Trigonal NiGeF6 from first principles

NiGeF6 was modelled from CuGeF6 (P-1; itself a constructed crystal) by replacing Cu by Ni.

Our DFT code relaxed the cell in PBEsol, with our DFT code's soft PAW datasets, plane waves to 420 eV, Gaussian smearing of 0.02 eV. That geometry also served for G0W0@r2SCAN (VASP) and LDA+U (VASP; U = 5.3 eV on Ni d, U = 5.2 eV on Cu d).

Computing times, on virtual CPUs of a shared Intel Xeon server
Method | k-points | One run
PBEsol (our DFT code) | 7×7×6 | 2.6 min on 1 CPU
LDA+U (VASP) | 7×7×6 | not given
r2SCAN (our DFT code) | 7×7×6 | 1.8 min on 1 CPU
r2SCAN-L (VASP) | 7×7×6 | not given
HSE06 (VASP) | 3×3×3 | not given
HISS (our DFT code) | 3×3×3 | 90 s on 1 CPU
G0W0@r2SCAN (VASP) | 4×4×4 | not given
PBEsol+DMFT (w2dynamics) | 8×8×8 | not given
One run is the wall time to compute the 8-atom cell from scratch, at fixed geometry with those k-points, plus any analysis of its bands, orbitals and charges, which differs between methods. Semilocal runs correct the energies, forces and stresses of HSE06 (VASP) and HISS (our DFT code) for a coarse k-mesh, and a single run's time leaves them out. DMFT's k-points and times are for primitive cells, which can have fewer atoms, and one run covers its bands and all the iterations of its loop.

The G0W0@r2SCAN gap is rough, as its basis and k-mesh aren't fully converged. Bulk NiGeF6 was computed with parallel spins. At its relaxed geometry under PBEsol, the lower of two antiparallel starts ends within 15 meV per magnetic atom, so the true order is left open.

data_NiGeF6
_symmetry_space_group_name_H-M 'R-3'
_symmetry_Int_Tables_number 148
_cell_length_a 4.942
_cell_length_b 4.942
_cell_length_c 13.144
_cell_angle_alpha 90
_cell_angle_beta 90
_cell_angle_gamma 120
loop_
_atom_site_label
_atom_site_fract_x
_atom_site_fract_y
_atom_site_fract_z
F1 0.0183 0.383 0.2461
Ni1 0 0 0
Ge1 0 0 0.5

Band gap (eV): PBEsol gives 1.32, G0W0@r2SCAN gives 7.14, LDA+U gives 4.20
Formation energy (eV/atom): PBEsol gives −2.144
Spin moment per atom (μB): PBEsol gives 0.25, LDA+U gives 0.25
Volume per atom (Å³): PBEsol gives 11.58
Bulk modulus (GPa): PBEsol gives 39

In PBEsol the valence edge is mainly Ni d; the conduction edge is mainly Ni d. In Quantum ESPRESSO, PBEsol gives a band gap of 1.13 eV. Dynamical mean-field theory (PBEsol+DMFT in w2dynamics; U = 8.9 eV and J = 0.93 eV on Ni d; a static U of 12 eV on F p) describes the paramagnet at 600 K. Such results depend on U and J, and a gap is typically 0.6 eV off. The paramagnet is an insulator, whose states are 91% Ni d just below the gap and 11% just above. It has a gap of about 6.5 eV and unscreened d moments of up to 1.9 μB.

At 0 K, PBEsol finds no imaginary vibration at the zone centre.